Relaxed crystal structures

MgCd3 (P63/mmc), relaxed in MS2:
{"group": "P6_3/mmc", "cell": {"a": 6.053, "c": 5.17}, "sites": [["Mg", "2c", "1/3", "2/3", 0.25], ["Cd", "6h", 0.8335, 0.667, 0.25]]}

Co3Si (P63/mmc), relaxed in LDA:
{"group": "P6_3/mmc", "cell": {"a": 4.846, "c": 3.868}, "sites": [["Co", "6h", 0.8337, 0.6674, 0.25], ["Si", "2c", "1/3", "2/3", 0.25]]}
